Relaxed point defects in Ca4Zr3O10 (Pbca)

Each is one defect in a periodic cell, named by the atoms that it adds and removes. Nearby atoms may have rearranged, and its site needn't be the most stable one. Unless it was free, the lattice is the bulk crystal's, which may come from another functional.

O in place of one Zr atom (Ca64O161Zr47, charge -2), loosely relaxed in r2SCAN:
272
Lattice="0 11.5823 0 -11.2293 5.7911 0 0 0 27.8279" pbc="T T T"
Zr -11.22 5.804 -0.001
Zr -8.417 8.702 0.01
Zr -2.804 8.696 -0.002
Zr -11.222 11.599 0.005
Zr -5.602 11.599 0.001
O -1.107 1.746 0.442
O -7.292 4.629 0.467
O -1.682 4.634 0.458
O -6.733 7.522 0.468
O -1.115 7.534 0.468
O -7.295 10.431 0.466
O -1.68 10.423 0.452
O -6.724 13.323 0.467
O -3.41 2.664 1.983
Ca -5.68 3.209 1.989
Ca -0.067 3.212 1.979
O -10.618 5.563 1.989
O -5.002 5.556 1.985
Ca -8.346 6.099 1.984
Ca -2.735 6.101 1.982
O -9.028 8.452 1.994
O -3.414 8.453 1.988
Ca -5.679 9.001 1.981
Ca -0.059 9 1.984
O -10.618 11.356 1.992
O -4.999 11.353 1.991
Ca -8.346 11.898 1.984
Ca -2.732 11.893 1.975
O -9.018 14.251 1.986
O -1.097 1.761 3.544
O -1.705 10.446 3.549
O -7.318 4.657 3.555
O -1.704 4.655 3.551
O -6.709 7.552 3.553
O -1.094 7.555 3.552
O -7.318 10.446 3.553
O -6.712 13.342 3.553
Zr -2.808 2.887 4.004
Zr -5.609 5.784 4.006
Zr -8.42 8.678 4.012
Zr -2.806 8.679 4.006
Zr -11.227 11.577 4.011
Zr -5.611 11.574 4.01
Zr -8.42 14.47 4.009
Zr -11.227 17.367 4.008
O -4.506 4.062 4.422
O -9.53 6.962 4.433
O -3.911 6.958 4.426
O -10.115 9.86 4.428
O -4.502 9.856 4.43
O -9.531 12.755 4.432
O -3.914 12.752 4.429
O -10.117 15.649 4.426
Ca -0.035 2.569 5.822
Ca -8.385 5.46 5.826
Ca -2.779 5.459 5.834
Ca -5.641 8.354 5.829
Ca -0.029 8.358 5.827
Ca -2.781 11.248 5.831
Ca -8.392 11.251 5.828
Ca -5.641 14.148 5.831
O -2.251 3.154 5.967
O -6.17 6.048 5.969
O -0.567 6.052 5.971
O -7.854 8.945 5.972
O -2.246 8.943 5.971
O -6.179 11.842 5.969
O -0.567 11.842 5.967
O -7.855 14.738 5.97
O -5.047 3.176 7.91
O -8.982 6.052 7.909
O -3.383 6.074 7.914
O -10.663 8.958 7.891
O -5.05 8.955 7.912
O -8.99 11.865 7.903
O -3.403 11.853 7.904
O -10.658 14.751 7.906
Ca -2.845 2.569 8.093
Ca -5.586 5.466 8.098
Ca -8.464 8.36 8.097
Ca -2.843 8.364 8.097
Ca -11.195 11.254 8.098
Ca -5.597 11.253 8.096
Ca -8.452 14.159 8.094
Ca -11.191 17.053 8.09
O -1.144 1.203 9.386
O -7.296 4.101 9.427
O -1.686 4.108 9.412
O -6.741 6.993 9.428
O -1.124 6.991 9.446
O -7.305 9.885 9.437
O -1.679 9.896 9.41
O -6.743 12.789 9.427
Zr -0.022 2.887 9.891
Zr -8.415 5.789 9.903
Zr -2.808 5.788 9.903
Zr -5.621 8.683 9.9
Zr -0.007 8.694 9.894
Zr -8.425 11.587 9.897
Zr -2.813 11.581 9.889
Zr -5.62 14.479 9.903
O -4.532 4.688 10.324
O -9.51 7.58 10.292
O -3.894 7.584 10.33
O -10.152 10.478 10.289
O -4.542 10.478 10.316
O -9.514 13.375 10.324
O -3.891 13.378 10.314
O -10.145 16.27 10.323
O -0.633 2.621 11.846
O -7.81 5.537 11.906
O -2.22 5.553 11.909
O -6.233 8.432 11.893
O -0.606 8.46 11.887
Ca -8.505 8.988 11.916
O -2.22 11.331 11.883
O -7.826 11.362 11.884
Ca -11.18 11.887 11.923
O -6.22 14.257 11.896
Ca -2.874 3.187 11.973
Ca -11.171 6.084 11.964
Ca -5.528 6.077 11.974
Ca -2.878 8.968 11.977
Ca -5.565 11.886 11.957
Ca -8.495 14.762 11.968
O -9.568 7.438 13.35
O -10.074 10.351 13.292
O -4.508 10.37 13.42
O -3.983 13.25 13.379
O -9.579 13.284 13.438
O -10.096 16.17 13.432
O -4.494 4.602 13.454
O -3.957 7.487 13.452
Zr -8.439 5.778 13.905
Zr -11.198 8.685 13.913
Zr -5.625 8.667 13.896
Zr -0.035 8.669 13.918
Zr -8.491 11.554 13.904
Zr -2.828 11.576 13.896
Zr -5.604 14.469 13.927
Zr -2.764 5.751 13.964
O -1.147 1.129 14.331
O -1.727 3.988 14.325
O -6.746 6.934 14.341
O -1.146 6.959 14.337
O -7.324 9.84 14.316
O -1.751 9.811 14.297
O -6.77 12.739 14.319
O -7.319 4.038 14.354
O -10.533 8.814 15.738
Ca -2.811 8.389 15.843
O -4.955 3.122 15.879
Ca -5.675 5.5 15.904
O -9.018 6.087 15.934
O -3.447 6.105 15.897
Ca -8.339 8.398 15.861
O -5.104 8.894 15.915
Ca -5.761 11.261 15.865
O -9.038 11.769 15.885
O -3.497 11.766 15.86
Ca -8.39 14.129 15.862
O -10.666 14.761 15.863
Ca -2.569 2.518 16.001
Ca -0.048 11.403 15.964
Ca -0.032 5.042 16.434
O -7.361 3.986 17.406
O -6.687 12.751 17.425
O -1.262 0.978 17.528
O -1.914 4.085 17.463
O -6.831 6.933 17.485
O -1.819 9.724 17.499
O -7.411 9.811 17.514
O -1.127 6.906 17.557
Zr -0.027 8.668 17.838
Zr -5.557 2.894 17.883
Zr -8.391 5.638 17.908
Zr -2.875 5.769 17.922
Zr -2.887 11.528 17.861
Zr -8.45 11.637 17.917
Zr -5.694 8.694 17.968
O -4.662 4.717 18.235
O -9.501 13.422 18.217
O -10.205 16.254 18.161
O -3.924 13.311 18.339
O -4.034 7.504 18.446
O -4.63 10.381 18.369
O -10.081 10.642 18.432
O -10.498 8.099 18.987
O -9.405 7.111 19.39
Ca -2.402 3.072 19.482
Ca -0.2 0.11 19.617
Ca -5.661 6.132 19.733
Ca -0.084 6.17 19.747
Ca -2.781 8.989 19.701
Ca -8.512 9.225 19.736
Ca -5.614 11.95 19.728
Ca -8.325 14.651 19.749
O -7.782 5.306 19.864
O -2.264 5.451 19.915
O -6.325 8.415 19.933
O -0.51 8.536 19.884
O -2.414 11.294 19.916
O -7.831 11.498 19.927
O -6.118 14.221 19.876
O -0.221 2.423 20.079
O -3.196 2.682 21.776
O -5.066 5.562 21.847
Ca -8.547 6.256 21.775
O -3.379 8.424 21.841
O -10.725 17.112 21.835
Ca -5.46 3.243 21.923
O -8.918 8.615 21.912
O -10.688 11.362 21.875
O -5.075 11.364 21.867
O -8.993 14.197 21.862
Ca -2.851 6.075 21.993
Ca -5.602 9.056 21.967
Ca -8.459 11.913 22.044
Ca -2.851 11.916 22.009
Ca -11.188 14.815 22.01
Ca -11.127 9.075 22.17
O -7.388 4.732 23.351
O -6.675 7.601 23.437
O -1.108 7.55 23.407
O -1.707 10.435 23.424
O -6.675 13.393 23.395
O -1.072 1.764 23.469
O -1.677 4.66 23.453
O -7.314 10.487 23.492
Zr -2.781 2.93 23.799
Zr -11.217 5.805 23.809
Zr -5.656 5.825 23.789
Zr -2.821 8.7 23.803
Zr -5.614 11.633 23.829
Zr -8.387 14.546 23.789
Zr -8.382 8.72 23.866
Zr -11.218 11.653 23.854
O -4.514 4.053 24.213
O -9.522 6.973 24.247
O -3.885 12.758 24.249
O -3.92 6.946 24.273
O -10.118 9.866 24.307
O -4.501 9.867 24.274
O -9.505 12.764 24.288
O -10.122 15.637 24.282
O -2.211 3.153 25.836
Ca -8.498 5.508 25.817
Ca -2.879 5.506 25.825
O -6.221 6.028 25.833
Ca -11.17 8.39 25.844
Ca -5.519 8.387 25.827
O -2.214 8.927 25.838
Ca -8.468 11.308 25.844
Ca -2.863 11.286 25.821
O -0.587 11.812 25.842
Ca -5.53 14.21 25.816
O -7.8 14.75 25.829
O -0.61 6.075 25.856
O -7.783 8.953 25.875
O -6.202 11.875 25.85
Ca -11.159 14.219 25.853
O -4.492 4.073 27.361
O -9.531 6.971 27.363
O -3.923 6.965 27.372
O -10.112 9.861 27.385
O -4.498 9.86 27.377
O -3.903 12.749 27.375
O -9.528 12.76 27.381
O -10.098 15.656 27.381
Zr -2.804 2.908 27.821
Zr -5.614 5.802 27.824
Zr -8.406 14.491 27.821

O in place of one Zr atom (Ca64O161Zr47, charge -4), relaxed in r2SCAN:
272
Lattice="0 11.5823 0 -11.2293 5.7911 0 0 0 27.8279" pbc="T T T"
Zr -2.801 2.921 0.005
Zr -11.222 5.811 0.001
Zr -5.614 5.816 0.005
Zr -8.418 8.705 0.002
Zr -11.218 11.598 0
Zr -8.411 14.493 0.001
O -1.116 1.735 0.472
O -7.296 4.634 0.471
O -1.673 4.636 0.488
O -6.738 7.527 0.491
O -1.112 7.532 0.463
O -7.295 10.426 0.474
O -1.676 10.418 0.467
O -6.725 13.319 0.463
O -3.411 2.667 2.007
Ca -5.672 3.216 1.964
Ca -0.066 3.216 1.979
O -10.613 5.555 2.001
O -5.002 5.57 2
Ca -8.35 6.11 1.973
Ca -2.733 6.109 1.981
O -9.03 8.463 1.997
O -3.408 8.456 1.987
Ca -5.676 9.004 1.979
Ca -0.058 9.003 1.969
O -5.006 11.348 1.995
O -10.613 11.357 1.997
Ca -8.346 11.897 1.974
Ca -2.742 11.898 1.961
O -9.02 14.244 1.996
O -1.092 7.556 3.547
O -1.709 10.451 3.548
O -6.706 13.348 3.547
O -1.092 1.765 3.557
O -7.322 4.661 3.554
O -1.705 4.659 3.558
O -6.708 7.557 3.558
O -7.323 10.45 3.554
Zr -2.806 2.885 4.012
Zr -5.611 5.783 4.012
Zr -8.42 8.678 4.011
Zr -2.804 8.679 4.004
Zr -11.226 11.576 4.012
Zr -5.613 11.575 4.007
Zr -8.416 14.468 4.01
Zr -11.228 17.363 4.008
O -4.501 4.069 4.441
O -9.531 6.963 4.434
O -3.911 6.962 4.431
O -10.116 9.86 4.434
O -4.502 9.856 4.43
O -9.529 12.755 4.441
O -3.918 12.753 4.44
O -10.113 15.648 4.437
Ca -0.03 2.557 5.825
Ca -8.391 5.453 5.828
Ca -2.78 5.454 5.838
Ca -5.64 8.351 5.83
Ca -0.025 8.352 5.833
Ca -8.395 11.242 5.834
Ca -2.782 11.242 5.832
Ca -5.636 14.139 5.835
O -2.242 3.152 5.973
O -6.179 6.05 5.97
O -0.568 6.052 5.97
O -7.852 8.942 5.97
O -2.24 8.939 5.967
O -6.185 11.837 5.967
O -0.568 11.831 5.967
O -7.848 14.732 5.969
O -5.039 3.165 7.901
O -8.993 6.042 7.895
O -3.392 6.068 7.903
O -5.047 8.947 7.9
O -10.649 8.954 7.879
O -3.406 11.839 7.892
O -8.993 11.852 7.901
O -10.647 14.733 7.903
Ca -2.845 2.552 8.098
Ca -5.588 5.453 8.099
Ca -8.456 8.343 8.097
Ca -2.845 8.354 8.099
Ca -11.194 11.243 8.1
Ca -5.595 11.239 8.099
Ca -8.449 14.139 8.097
Ca -11.193 17.03 8.093
O -1.148 1.195 9.361
O -7.286 4.095 9.393
O -1.675 4.107 9.388
O -6.75 6.989 9.408
O -1.13 6.99 9.418
O -7.299 9.88 9.414
O -1.67 9.89 9.392
O -6.75 12.783 9.41
Zr -0.016 2.867 9.877
Zr -8.418 5.768 9.897
Zr -2.807 5.777 9.897
Zr -5.622 8.669 9.901
Zr -0.005 8.678 9.899
Zr -8.423 11.566 9.901
Zr -2.812 11.564 9.891
Zr -5.62 14.463 9.903
O -4.535 4.681 10.313
O -9.497 7.579 10.273
O -3.884 7.584 10.307
O -10.159 10.471 10.282
O -4.552 10.476 10.292
O -9.503 13.366 10.32
O -3.881 13.373 10.291
O -10.16 16.268 10.303
O -0.657 2.586 11.806
O -7.805 5.495 11.863
O -2.217 5.551 11.885
O -6.226 8.429 11.88
O -0.597 8.43 11.882
Ca -8.495 8.953 11.938
O -7.82 11.32 11.878
O -2.234 11.293 11.865
Ca -11.169 11.866 11.945
O -6.207 14.216 11.882
Ca -2.888 3.173 11.984
Ca -11.191 6.031 11.989
Ca -5.54 6.061 12.002
Ca -2.878 8.942 12
Ca -5.563 11.846 11.972
Ca -8.476 14.725 12.004
O -9.588 7.388 13.323
O -10.07 10.311 13.283
O -3.983 13.193 13.348
O -4.488 4.549 13.427
O -3.95 7.454 13.428
O -4.515 10.324 13.419
O -9.577 13.223 13.429
O -10.075 16.112 13.41
Zr -2.782 5.736 13.945
Zr -8.42 5.758 13.89
Zr -5.656 8.625 13.935
Zr -0.011 8.625 13.935
Zr -11.224 8.659 13.856
Zr -8.465 11.5 13.928
Zr -2.838 11.539 13.915
Zr -5.583 14.415 13.938
O -1.778 3.932 14.229
O -6.653 6.806 14.219
O -1.119 1.057 14.264
O -7.316 3.958 14.305
O -1.117 6.891 14.332
O -7.383 9.73 14.338
O -1.746 9.755 14.256
O -6.73 12.657 14.298
O -10.705 8.8 15.714
Ca -2.789 8.38 15.847
O -4.914 3.068 15.876
Ca -5.696 5.424 15.883
O -8.944 5.987 15.864
O -3.47 6.089 15.869
O -5.063 8.892 15.898
Ca -5.716 11.225 15.904
Ca -0.004 11.365 15.924
O -9.012 11.744 15.879
O -3.451 11.731 15.868
Ca -8.38 14.135 15.916
O -10.65 14.754 15.872
Ca -2.455 2.502 16.042
Ca -8.585 8.384 16.159
Ca -0.025 5.097 16.384
O -1.213 0.984 17.433
O -7.272 3.95 17.408
O -6.637 12.695 17.437
O -1.885 4.132 17.457
O -6.642 6.848 17.452
O -1.105 6.901 17.52
O -1.767 9.692 17.453
O -7.335 9.834 17.481
Zr -5.551 2.867 17.896
Zr -8.364 5.749 17.941
Zr -2.863 5.801 17.88
Zr -2.806 11.498 17.924
Zr -8.411 11.616 17.941
Zr -11.227 14.471 17.903
Zr -5.681 8.669 17.964
O -9.445 13.406 18.174
O -4.565 4.628 18.323
O -9.31 7.421 18.33
O -10.035 10.557 18.339
O -10.137 16.216 18.307
O -4.001 7.515 18.42
O -4.56 10.35 18.394
O -3.893 13.249 18.43
Ca -11.206 6.49 19.369
Ca -2.556 3.251 19.562
Ca -0.12 5.974 19.718
Ca -5.614 6.127 19.713
Ca -2.726 8.919 19.697
Ca -8.671 9.082 19.663
Ca -5.616 11.923 19.714
Ca -8.365 14.747 19.687
O -2.173 11.146 19.842
O -0.229 3.036 19.94
O -7.769 5.382 19.911
O -2.351 5.577 19.925
O -0.487 8.325 19.887
O -6.339 8.39 19.909
O -7.833 11.404 19.934
O -6.176 14.185 19.879
O -1.07 2.075 20.76
O -3.397 8.422 21.845
Ca -2.65 12.074 21.792
O -3.442 2.761 21.909
Ca -5.622 3.3 21.921
O -10.625 5.609 21.863
O -5.099 5.596 21.885
Ca -8.422 6.178 21.906
O -8.923 8.489 21.898
Ca -5.624 9.071 21.921
O -10.658 11.389 21.892
O -4.945 11.381 21.852
O -8.963 14.277 21.86
Ca -11.187 14.906 21.899
Ca -2.872 6.111 22.014
Ca -8.444 11.959 22.004
Ca -11.13 9.073 22.184
O -1.699 10.497 23.337
O -7.34 4.715 23.439
O -1.07 7.622 23.403
O -7.27 10.482 23.403
O -6.7 13.377 23.395
O -1.688 4.699 23.478
O -6.662 7.617 23.462
O -1.096 1.807 23.59
Zr -2.834 2.956 23.815
Zr -11.199 5.844 23.784
Zr -5.614 5.853 23.842
Zr -8.373 8.744 23.839
Zr -2.801 8.77 23.766
Zr -11.222 11.687 23.827
Zr -5.551 11.656 23.775
Zr -8.411 14.545 23.812
O -9.518 7.01 24.303
O -3.896 6.996 24.287
O -10.082 9.91 24.307
O -4.476 9.903 24.297
O -9.504 12.789 24.306
O -10.109 15.677 24.308
O -4.5 4.132 24.353
O -3.928 12.821 24.364
Ca -8.495 5.515 25.824
Ca -2.859 5.525 25.813
Ca -11.185 8.404 25.799
Ca -5.518 8.427 25.806
O -2.207 8.964 25.831
Ca -8.463 11.316 25.825
Ca -2.853 11.321 25.822
O -6.196 11.848 25.844
Ca -11.167 14.235 25.833
Ca -5.532 14.195 25.838
O -2.213 3.194 25.886
O -6.231 6.082 25.868
O -0.595 6.093 25.861
O -7.784 8.973 25.871
O -0.573 11.804 25.864
O -7.803 14.745 25.852
O -4.524 4.053 27.432
O -9.512 6.952 27.404
O -3.907 6.956 27.386
O -10.126 9.846 27.389
O -4.502 9.849 27.394
O -9.509 12.741 27.401
O -3.894 12.74 27.419
O -10.113 15.637 27.409
Zr -2.797 8.702 27.816
Zr -5.607 11.594 27.817

O in place of one Zr atom (Ca64O161Zr47, charge -1, atomic moments summing to 0.9 μB), loosely relaxed in r2SCAN:
272
Lattice="0 11.5823 0 -11.2293 5.7911 0 0 0 27.8279" pbc="T T T"
Zr -11.223 5.802 0.001
Zr -5.613 5.799 0
Zr -8.419 8.696 0.007
Zr -2.806 8.696 0
Zr -11.223 11.595 0.004
Zr -5.607 11.597 0.003
Zr -8.412 14.489 0.001
O -1.107 1.748 0.439
O -1.688 4.638 0.446
O -1.686 10.428 0.448
O -7.298 4.634 0.462
O -6.727 7.53 0.455
O -1.11 7.537 0.454
O -7.302 10.432 0.451
O -6.725 13.325 0.462
O -3.407 2.662 1.982
Ca -5.679 3.204 1.998
Ca -0.065 3.206 1.99
O -10.623 5.56 1.988
O -5.005 5.556 1.987
Ca -8.349 6.096 1.996
Ca -2.735 6.097 1.99
O -9.023 8.453 1.991
O -3.407 8.452 1.991
Ca -5.677 8.997 1.99
Ca -0.061 8.997 1.993
O -10.623 11.351 1.991
O -5.005 11.351 1.99
Ca -8.349 11.892 1.993
Ca -2.734 11.888 1.991
O -9.019 14.248 1.991
O -1.097 1.757 3.552
O -7.317 4.654 3.562
O -1.702 4.652 3.557
O -6.708 7.549 3.558
O -1.093 7.551 3.559
O -7.317 10.443 3.557
O -1.702 10.442 3.557
O -6.711 13.339 3.561
Zr -2.807 2.885 4.011
Zr -5.606 5.782 4.014
Zr -8.418 8.677 4.017
Zr -2.804 8.675 4.015
Zr -11.225 11.574 4.018
Zr -5.609 11.572 4.016
Zr -8.419 14.467 4.017
Zr -11.224 17.364 4.016
O -4.504 4.059 4.426
O -9.527 6.959 4.43
O -3.909 6.956 4.433
O -10.113 9.857 4.43
O -4.5 9.854 4.434
O -3.912 12.748 4.429
O -9.529 12.752 4.438
O -10.114 15.647 4.434
Ca -0.032 2.567 5.828
Ca -8.382 5.459 5.831
Ca -2.777 5.456 5.843
Ca -5.638 8.354 5.836
Ca -0.026 8.355 5.834
Ca -8.389 11.249 5.836
Ca -2.778 11.247 5.836
Ca -5.638 14.146 5.838
O -2.25 3.15 5.973
O -6.166 6.047 5.976
O -0.563 6.049 5.979
O -7.853 8.942 5.977
O -2.241 8.941 5.978
O -6.174 11.839 5.976
O -0.563 11.84 5.974
O -7.853 14.736 5.978
O -5.038 3.174 7.92
O -8.979 6.047 7.916
O -3.374 6.071 7.927
O -10.661 8.957 7.899
O -5.043 8.953 7.92
O -3.393 11.847 7.914
O -8.981 11.864 7.914
O -10.658 14.744 7.92
Ca -2.836 2.565 8.097
Ca -5.581 5.466 8.101
Ca -8.46 8.36 8.1
Ca -2.835 8.363 8.101
Ca -11.188 11.253 8.102
Ca -5.59 11.251 8.099
Ca -8.449 14.158 8.098
Ca -11.188 17.048 8.093
O -1.134 1.193 9.401
O -7.29 4.093 9.435
O -1.684 4.1 9.428
O -6.734 6.987 9.44
O -1.678 9.884 9.435
O -6.732 12.783 9.443
O -1.111 6.979 9.47
O -7.3 9.878 9.451
Zr -5.613 2.896 9.906
Zr -0.016 2.883 9.895
Zr -8.41 5.785 9.901
Zr -2.801 5.786 9.908
Zr -5.614 8.68 9.901
Zr 0 8.692 9.903
Zr -8.415 11.585 9.901
Zr -2.808 11.578 9.895
O -4.519 4.679 10.341
O -9.507 7.571 10.298
O -3.891 7.575 10.341
O -10.136 10.467 10.297
O -4.531 10.469 10.328
O -9.51 13.365 10.339
O -3.889 13.368 10.325
O -10.134 16.26 10.335
O -0.628 2.632 11.854
O -7.797 5.536 11.905
O -2.215 5.555 11.926
O -6.223 8.439 11.903
O -0.596 8.451 11.907
Ca -8.499 8.992 11.902
O -2.215 11.332 11.896
O -7.816 11.365 11.898
Ca -11.17 11.88 11.903
Ca -5.555 11.888 11.949
O -6.208 14.259 11.91
Ca -2.87 3.19 11.96
Ca -11.168 6.089 11.957
Ca -5.516 6.082 11.969
Ca -2.87 8.973 11.964
Ca -8.484 14.763 11.961
O -9.557 7.454 13.349
O -10.066 10.364 13.3
O -4.502 10.389 13.442
O -3.968 13.265 13.396
O -10.094 16.182 13.447
O -4.494 4.622 13.486
O -3.937 7.507 13.472
O -9.553 13.3 13.466
Zr -5.595 2.889 13.928
Zr -8.431 5.791 13.883
Zr -11.19 8.691 13.918
Zr -5.618 8.675 13.896
Zr -0.021 8.665 13.923
Zr -8.48 11.551 13.909
Zr -2.816 11.588 13.901
Zr -2.752 5.759 13.967
O -1.139 1.145 14.332
O -6.742 6.948 14.344
O -1.714 9.84 14.331
O -7.308 9.855 14.342
O -6.766 12.753 14.346
O -1.706 4.012 14.361
O -7.302 4.056 14.365
O -1.141 6.972 14.38
O -10.528 8.829 15.746
Ca -2.8 8.396 15.835
Ca -8.372 14.127 15.833
O -4.96 3.13 15.903
Ca -5.663 5.506 15.856
O -9.032 6.095 15.91
O -3.441 6.101 15.916
Ca -8.338 8.409 15.87
O -5.085 8.907 15.922
Ca -5.734 11.268 15.858
Ca -0.055 11.367 15.909
O -9.038 11.769 15.908
O -3.466 11.782 15.883
O -10.635 14.762 15.882
Ca -2.561 2.537 16.018
Ca -0.038 5.069 16.398
O -7.357 4.001 17.414
O -6.695 12.736 17.438
O -1.205 0.955 17.523
O -1.895 4.091 17.499
O -6.807 6.933 17.475
O -1.802 9.726 17.507
O -7.389 9.809 17.522
O -1.104 6.901 17.565
Zr -8.388 5.655 17.839
Zr -0.022 8.665 17.843
Zr -5.567 2.894 17.897
Zr -2.857 5.785 17.927
Zr -2.868 11.531 17.884
Zr -8.422 11.629 17.923
Zr -5.662 8.696 17.956
O -10.156 16.221 18.212
O -4.599 4.655 18.345
O -9.526 13.362 18.289
O -4.591 10.385 18.385
O -3.943 13.291 18.361
O -4.028 7.497 18.45
O -10.061 10.553 18.456
O -10.845 8.258 18.674
O -9.697 7.434 18.889
Ca -2.604 3.181 19.547
Ca -5.693 6.135 19.732
Ca -2.773 8.98 19.717
Ca -0.162 11.658 19.653
Ca -5.614 11.955 19.74
Ca -8.391 14.751 19.741
O -7.912 5.486 19.839
Ca -0.061 6.181 19.75
Ca -8.435 9.202 19.764
O -0.328 2.5 19.892
O -2.243 5.504 19.932
O -6.29 8.422 19.927
O -0.5 8.559 19.892
O -2.37 11.298 19.922
O -7.812 11.445 19.925
O -6.184 14.244 19.879
O -3.247 2.678 21.774
O -10.701 5.549 21.828
O -5.09 5.551 21.841
O -3.377 8.424 21.847
Ca -5.51 3.232 21.947
Ca -8.492 6.184 21.917
O -8.965 8.507 21.869
O -10.662 11.334 21.855
O -5.067 11.35 21.862
O -8.991 14.224 21.856
Ca -2.868 6.091 21.999
Ca -5.591 9.04 21.979
Ca -8.445 11.938 22.023
Ca -2.854 11.913 22.015
Ca -11.192 14.818 22.027
Ca -11.149 9.053 22.104
O -1.092 1.744 23.406
O -1.677 4.638 23.409
O -7.357 4.679 23.374
O -1.114 7.527 23.389
O -6.712 7.556 23.399
O -7.315 10.448 23.431
O -1.699 10.421 23.404
O -6.701 13.353 23.382
Zr -2.788 2.924 23.797
Zr -11.226 5.807 23.813
Zr -5.642 5.815 23.803
Zr -8.399 8.713 23.84
Zr -2.815 8.698 23.809
Zr -11.222 11.629 23.83
Zr -5.619 11.614 23.823
Zr -8.4 14.52 23.807
O -4.517 4.039 24.213
O -9.519 6.945 24.246
O -3.893 12.742 24.238
O -3.916 6.933 24.266
O -10.14 9.829 24.262
O -4.511 9.845 24.266
O -9.507 12.737 24.271
O -10.132 15.624 24.266
O -2.211 3.145 25.822
Ca -8.495 5.502 25.83
Ca -2.872 5.503 25.838
O -6.221 6.031 25.831
O -0.599 6.054 25.838
Ca -11.167 8.393 25.849
Ca -5.533 8.389 25.84
O -7.805 8.94 25.846
O -2.211 8.927 25.833
Ca -2.869 11.286 25.827
O -0.595 11.823 25.832
O -6.209 11.855 25.839
Ca -5.534 14.2 25.823
O -7.808 14.735 25.83
Ca -8.476 11.299 25.852
Ca -11.161 14.203 25.855
O -4.49 4.076 27.353
O -9.537 6.971 27.362
O -3.925 6.968 27.369
O -10.107 9.865 27.371
O -4.496 9.863 27.371
O -9.534 12.762 27.373
O -3.915 12.756 27.361
O -10.101 15.658 27.372
Zr -2.806 2.905 27.822
